Relaxed surfaces of GeSi3C4 (Pmn21)

Miller indices refer to the conventional cell with roughly a = 6.2 Å, b = 5.3 Å, c = 5.1 Å. A slab's termination, or an adsorbate's site, needn't be the most stable one. Unless it was free, the lattice is the bulk crystal's, which may come from another functional.

A (010) slab (16 C, 4 Ge and 12 Si atoms), relaxed in r2SCAN+rVV10:
32
Lattice="5.0647 0 0 0 6.168 0 0 0 22.8298" pbc="T T F"
C 3.157 0 7.012
C 3.236 3.084 7.033
Ge 4.965 0 7.079
Si 4.953 3.084 7.205
C 0.701 1.58 7.819
Si 2.577 1.554 7.755
C 0.701 4.588 7.819
Si 2.577 4.614 7.755
C 3.17 1.497 9.592
Si 5.042 1.537 9.628
Si 5.042 4.631 9.628
C 3.17 4.671 9.592
C 0.646 0 10.447
Si 2.528 0 10.485
C 0.552 3.084 10.524
Ge 2.525 3.084 10.514
C 3.084 0 12.305
Ge 5.058 0 12.316
Si 5.06 3.084 12.345
C 3.178 3.084 12.383
Si 2.509 1.547 13.202
C 0.638 1.587 13.238
C 0.638 4.581 13.238
Si 2.509 4.621 13.202
C 3.234 1.504 15.011
C 3.234 4.664 15.011
Si 0.044 1.53 15.074
Si 0.044 4.638 15.074
Si 2.421 0 15.625
C 0.704 0 15.797
C 0.625 3.084 15.818
Ge 2.433 3.084 15.751

A (120) slab (40 C, 10 Ge and 30 Si atoms), relaxed in r2SCAN+rVV10:
80
Lattice="5.0647 0 0 0 13.442 0 0 0 25.7027" pbc="T T F"
C 3.254 1.086 6.92
Si 4.98 1.232 7.094
C 0.722 2.81 7.118
Si 2.454 2.64 7.263
C 3.247 6.362 7.508
Si 4.974 6.513 7.708
Ge 2.456 8.023 7.849
C 0.634 8.14 7.766
C 0.689 0.021 8.241
C 3.147 11.678 8.192
Si 2.568 13.404 8.216
Ge 4.962 11.713 8.272
Si 0.014 3.555 8.65
C 3.205 3.598 8.645
C 0.67 5.282 8.851
Si 2.542 5.319 8.853
Si 0.017 8.86 9.351
C 3.208 8.885 9.417
C 0.679 10.574 9.61
Si 2.552 10.619 9.552
C 3.17 0.654 9.926
Si 5.049 0.711 9.941
C 0.552 2.496 10.157
Ge 2.525 2.482 10.165
C 3.083 5.998 10.561
Ge 5.054 6.017 10.588
C 0.648 7.848 10.815
Si 2.528 7.779 10.812
C 3.178 11.341 11.184
Si 5.054 11.314 11.216
C 0.647 13.067 11.322
Si 2.531 13.081 11.363
Si 5.06 3.19 11.822
C 3.18 3.211 11.866
Si 2.529 4.959 12.027
C 0.648 4.919 12.067
C 3.18 8.432 12.447
Si 5.061 8.488 12.446
C 0.553 10.267 12.678
Ge 2.523 10.261 12.67
C 3.085 0.344 13.025
Ge 5.055 0.35 13.033
Si 2.528 2.123 13.256
C 0.648 2.18 13.256
C 3.18 5.692 13.636
Si 5.061 5.652 13.676
C 0.648 7.401 13.837
Si 2.528 7.422 13.88
Si 5.064 10.973 14.339
C 3.179 10.987 14.381
C 0.645 12.712 14.519
Si 2.521 12.74 14.487
C 3.18 2.763 14.888
Si 5.06 2.833 14.891
C 0.551 4.614 15.141
Ge 2.522 4.595 15.115
C 3.084 8.115 15.545
Ge 5.057 8.13 15.537
Si 2.516 9.9 15.762
C 0.637 9.958 15.777
C 3.211 0.038 16.093
Si 0.02 13.435 16.151
C 0.676 1.727 16.286
Si 2.549 1.751 16.352
Si 0.009 5.292 16.85
C 3.202 5.33 16.852
C 0.672 7.013 17.058
Si 2.546 7.057 17.053
Ge 2.43 12.341 17.43
Si 0.036 10.65 17.486
C 3.221 10.591 17.462
C 0.614 12.376 17.511
C 3.167 2.472 17.936
Ge 4.989 2.589 17.853
Si 2.441 4.099 17.994
C 0.715 4.25 18.195
Si 4.987 7.972 18.44
C 3.254 7.801 18.585
Si 2.448 9.38 18.609
C 0.721 9.526 18.783

A (110) slab (24 C, 6 Ge and 18 Si atoms), relaxed in r2SCAN+rVV10:
48
Lattice="5.0647 0 0 0 8.1581 0 0 0 25.3302" pbc="T T F"
C 0.638 1.72 6.933
Ge 2.451 1.626 7.044
C 3.254 8.11 7.267
Si 4.979 0.162 7.407
C 0.698 4.635 8.003
Si 0.037 2.955 8.171
C 3.224 2.957 8.234
Si 2.421 4.595 8.166
C 0.673 7.503 8.873
Si 2.543 7.543 8.866
Si 0.02 5.799 9.223
C 3.212 5.848 9.224
Si 2.516 2.314 9.949
C 0.639 2.383 9.912
C 3.085 0.551 10.273
Ge 5.058 0.579 10.29
C 0.552 5.264 10.984
Ge 2.517 5.254 10.996
C 3.18 3.437 11.299
Si 0 3.491 11.277
Si 2.528 0.003 11.991
C 0.649 8.136 12.04
Si 5.062 6.421 12.351
C 3.181 6.451 12.392
C 0.649 2.87 12.938
Si 2.529 2.9 12.979
C 3.182 1.185 13.291
Si 5.061 1.16 13.339
C 0.648 5.884 14.031
Si 2.533 5.83 14.053
C 3.084 4.057 14.346
Ge 5.05 4.067 14.334
Ge 2.525 0.584 15.04
C 0.552 0.612 15.057
C 3.171 6.939 15.418
Si 5.049 7.008 15.381
C 0.68 3.473 16.106
Si 2.552 3.522 16.107
Si 0.01 1.778 16.464
C 3.205 1.818 16.457
C 0.692 6.364 17.096
Si 4.954 4.726 17.164
Si 2.569 6.366 17.16
C 3.23 4.686 17.327
Si 2.447 1.001 17.923
C 0.721 1.211 18.063
Ge 4.984 7.695 18.286
C 3.17 7.601 18.398

A (100) slab (16 C, 4 Ge and 12 Si atoms), relaxed in r2SCAN+rVV10 with the first 16 atoms held:
32
Lattice="5.0647 0 0 0 5.3395 0 0 0 24.7413" pbc="T T F"
C 3.091 0.875 10.034
Ge 5.06 0.885 10.034
C 0.653 4.384 10.034
Si 2.532 4.428 10.034
C 3.185 3.535 11.529
C 0.653 1.805 11.623
Si 2.532 1.788 11.574
Si 0 3.552 11.578
Si 0 0.911 13.118
C 3.185 0.955 13.118
C 0.559 4.465 13.118
Ge 2.527 4.455 13.118
C 0.653 1.805 14.613
Si 2.532 1.788 14.662
C 3.185 3.535 14.707
Si 0 3.552 14.658
C 3.254 0.938 6.953
C 0.639 4.478 6.958
Si 4.982 0.758 7.115
Ge 2.46 4.584 7.063
C 0.681 1.824 8.402
Si 2.553 1.784 8.434
Si 0.02 3.556 8.433
C 3.212 3.521 8.505
C 3.117 0.862 16.232
C 0.677 4.393 16.232
Ge 0.013 0.877 16.268
Si 2.555 4.423 16.27
Si 2.448 1.948 17.574
Si 4.989 3.373 17.574
C 3.256 3.526 17.725
C 0.726 1.808 17.817

A (010) slab (24 C, 6 Ge and 18 Si atoms), relaxed in r2SCAN+rVV10 with the first 24 atoms held:
48
Lattice="5.0647 0 0 0 6.168 0 0 0 28.1692" pbc="T T F"
C 0.653 0 10.46
Si 2.532 0 10.504
C 0.559 3.084 10.54
Ge 2.527 3.084 10.53
C 3.091 0 12.289
Ge 5.06 0 12.3
Si 0 3.084 12.326
C 3.185 3.084 12.37
Si 2.532 1.54 13.203
C 0.653 1.589 13.219
C 0.653 4.579 13.219
Si 2.532 4.628 13.203
C 3.185 1.495 14.95
C 3.185 4.673 14.95
Si 0 1.544 14.967
Si 0 4.624 14.967
C 0.653 0 15.799
Si 2.532 0 15.843
C 0.559 3.084 15.88
Ge 2.527 3.084 15.87
C 3.091 0 17.629
Ge 5.06 0 17.639
Si 0 3.084 17.666
C 3.185 3.084 17.709
C 3.162 0 7.022
C 3.24 3.084 7.041
Ge 4.97 0 7.086
Si 4.957 3.084 7.213
C 0.705 1.581 7.83
Si 2.582 1.554 7.767
C 0.705 4.587 7.83
Si 2.582 4.614 7.767
C 3.171 1.497 9.6
Si 5.043 1.538 9.635
Si 5.043 4.63 9.635
C 3.171 4.671 9.6
Si 2.51 1.546 18.534
Si 2.51 4.622 18.534
C 0.639 1.587 18.569
C 0.639 4.581 18.569
C 3.237 1.503 20.339
C 3.237 4.665 20.339
Si 0.049 1.53 20.402
Si 0.049 4.638 20.402
Si 2.425 0 20.956
C 0.707 0 21.129
C 0.629 3.084 21.148
Ge 2.437 3.084 21.083
